Relaxed structures from a DFT study of the gas-phase protolysis SiCl4 + H2O → SiCl3OH + HCl

They can include metastable forms and fragments. Learned potentials proposed many of the starting structures.

A free molecule (3 Cl, 1 H, 1 O and 1 Si atoms, singlet), relaxed in ωB97X-D3(BJ):
6
pbc="F F F"
O -0.634 -0.954 -0.72
H -1.592 -0.903 -0.641
Si 0.264 0.125 0.087
Cl 2.191 -0.295 -0.318
Cl -0.062 0.007 2.085
Cl -0.166 2.02 -0.493
